Relaxed surfaces of CaZr3C2N2 (R-3m)

Miller indices refer to the conventional cell with roughly a = 3.3 Å, c = 32.9 Å. A slab's termination, or an adsorbate's site, needn't be the most stable one. Unless it was free, the lattice is the bulk crystal's, which may come from another functional.

A (01-18) slab (10 C, 5 Ca, 10 N and 15 Zr atoms), relaxed in r2SCAN:
40
Lattice="3.3195 0 0 0 13.4585 0 0 0 24.7066" pbc="T T F"
Ca 1.66 5.279 7.53
N 0 3.363 7.61
C 0 0.178 7.682
Zr 1.66 1.934 7.747
C 0 10.332 7.7
Zr 1.66 12.032 7.719
N 0 7.148 7.78
Zr 1.66 8.688 7.771
N 1.66 1.807 9.864
Zr 0 0.247 10.004
Ca 0 3.665 9.995
Zr 0 6.987 9.979
C 1.66 8.697 9.98
Zr 0 10.371 10.016
C 1.66 12.05 9.973
N 1.66 5.489 10.098
N 0 0.147 12.232
C 0 10.392 12.343
Ca 1.66 1.996 12.353
Zr 1.66 5.383 12.356
C 0 7.059 12.363
Zr 1.66 8.726 12.353
Zr 1.66 12.068 12.35
N 0 3.846 12.475
N 1.66 11.963 14.609
Ca 0 0.328 14.712
Zr 0 3.746 14.702
C 1.66 5.401 14.734
Zr 0 7.08 14.691
C 1.66 8.755 14.726
Zr 0 10.464 14.728
N 1.66 2.186 14.843
Zr 1.66 8.763 16.936
N 0 10.304 16.927
Zr 1.66 2.059 16.959
C 0 3.814 17.024
Zr 1.66 5.419 16.988
C 0 7.12 17.007
N 0 0.63 17.097
Ca 1.66 12.172 17.177

A (0 1 -1 11) slab (20 C, 10 Ca, 20 N and 30 Zr atoms), relaxed in r2SCAN:
80
Lattice="6.6389 0 0 1.6597 15.2798 0 0 0 25.4259" pbc="T T F"
Ca 6.639 0.475 7.425
N 1.573 1.999 7.971
N 5.065 1.999 7.971
Zr 3.319 3.344 8.175
Zr 6.639 3.485 8.216
C 1.676 5.067 8.404
C 4.962 5.067 8.404
Zr 3.319 6.671 8.66
Zr 6.639 6.693 8.682
C 1.662 8.285 8.889
C 4.976 8.286 8.888
Zr 3.32 9.957 9.202
Zr 6.638 9.968 9.197
N 1.657 11.421 9.271
N 4.982 11.412 9.282
Ca 3.34 13.245 9.54
Ca 6.619 13.248 9.541
N 1.66 15.092 9.753
N 4.979 15.084 10.037
Zr 1.684 1.329 10.057
Zr 4.955 1.329 10.058
C 3.319 3.008 10.339
C 6.639 3.049 10.409
Zr 1.663 4.681 10.686
Zr 4.975 4.682 10.685
C 3.32 6.336 10.928
C 6.639 6.351 10.893
Zr 1.656 7.968 11.181
Zr 4.983 7.967 11.182
N 3.319 9.53 11.272
N 6.639 9.529 11.278
Ca 1.66 11.332 11.682
Ca 4.979 11.329 11.686
N 3.308 13.13 12.039
N 6.651 13.129 12.04
Zr 1.66 14.64 12.191
Zr 4.979 14.66 12.154
C 1.646 1.029 12.435
C 4.993 1.03 12.435
Zr 3.32 2.694 12.744
Zr 6.639 2.671 12.682
C 1.673 4.335 12.991
C 4.966 4.335 12.991
Zr 3.319 6.004 13.235
Zr 6.639 5.984 13.272
N 1.671 7.514 13.387
N 4.967 7.515 13.386
Ca 3.319 9.312 13.744
Ca 6.64 9.315 13.74
N 4.979 11.115 14.148
N 1.66 11.114 14.154
Zr 3.324 12.676 14.245
Zr 6.635 12.677 14.244
C 1.66 14.308 14.498
C 4.979 14.293 14.532
Zr 1.656 0.683 14.74
Zr 4.983 0.683 14.74
C 3.319 2.315 15.017
C 6.639 2.356 15.087
Zr 1.635 4.036 15.368
Zr 5.004 4.035 15.368
N 6.639 5.56 15.389
N 3.319 5.552 15.673
Ca 1.64 7.399 15.886
Ca 4.999 7.396 15.885
N 6.636 9.232 16.143
N 3.322 9.223 16.155
Zr 1.659 10.687 16.224
Zr 4.98 10.676 16.229
C 3.317 12.359 16.537
C 6.642 12.358 16.538
Zr 4.979 13.951 16.744
Zr 1.66 13.973 16.766
C 1.643 0.297 17.022
C 4.997 0.297 17.021
Zr 3.32 1.879 17.21
Zr 6.639 2.02 17.251
N 1.746 3.365 17.455
N 4.893 3.365 17.455
Ca 3.32 4.889 18.001

A (01-15) slab (16 C, 8 Ca, 16 N and 24 Zr atoms), relaxed in r2SCAN:
64
Lattice="6.6389 0 0 1.6597 12.0549 0 0 0 25.5717" pbc="T T F"
Ca 1.664 11.612 7.342
N 3.227 9.999 7.835
N 6.735 10.008 7.851
Zr 4.983 8.822 8.243
Zr 1.661 8.664 8.287
C 3.334 7.009 8.612
C 6.625 7.001 8.576
Zr 1.659 5.476 8.938
Zr 4.979 5.505 8.909
C 3.318 3.812 9.21
C 6.639 3.846 9.27
N 6.644 0.716 9.591
Zr 1.67 2.256 9.604
Zr 4.969 2.265 9.616
N 3.311 0.801 9.976
Ca 3.344 10.993 10.033
Ca 6.616 10.994 10.033
N 4.985 9.113 10.343
N 1.657 9.064 10.414
Zr 3.318 7.61 10.811
Zr 6.646 7.615 10.817
C 1.664 5.955 11.123
C 4.975 5.971 11.165
Zr 3.318 4.345 11.498
Zr 6.643 4.324 11.484
C 1.651 2.678 11.798
C 4.987 2.675 11.775
Zr 3.319 1.018 12.117
Zr 6.638 1.006 12.197
N 3.298 11.606 12.507
N 6.658 11.614 12.53
Ca 1.663 9.765 12.784
Ca 4.976 9.775 12.788
N 6.62 7.926 13.041
N 3.341 7.933 13.065
Zr 4.98 6.479 13.375
Zr 1.66 6.467 13.455
C 3.328 4.806 13.773
C 6.631 4.81 13.796
Zr 1.661 3.14 14.073
Zr 4.975 3.161 14.088
C 3.315 1.53 14.449
C 6.643 1.513 14.407
Zr 3.321 11.929 14.761
Zr 6.632 11.924 14.755
N 1.654 10.427 15.229
N 4.982 10.476 15.158
Ca 3.295 8.546 15.538
Ca 6.662 8.545 15.539
N 1.668 6.684 15.596
Zr 3.309 5.229 15.968
Zr 6.649 5.22 15.956
N 4.975 6.768 15.98
C 4.979 3.639 16.302
C 1.661 3.672 16.362
Zr 3.321 2.008 16.634
Zr 6.639 1.979 16.663
C 1.645 0.476 16.96
C 4.993 0.484 16.995
Zr 1.656 10.717 17.328
Zr 4.978 10.875 17.284
N 3.412 9.54 17.737
N 6.542 9.532 17.721
Ca 4.975 7.928 18.23
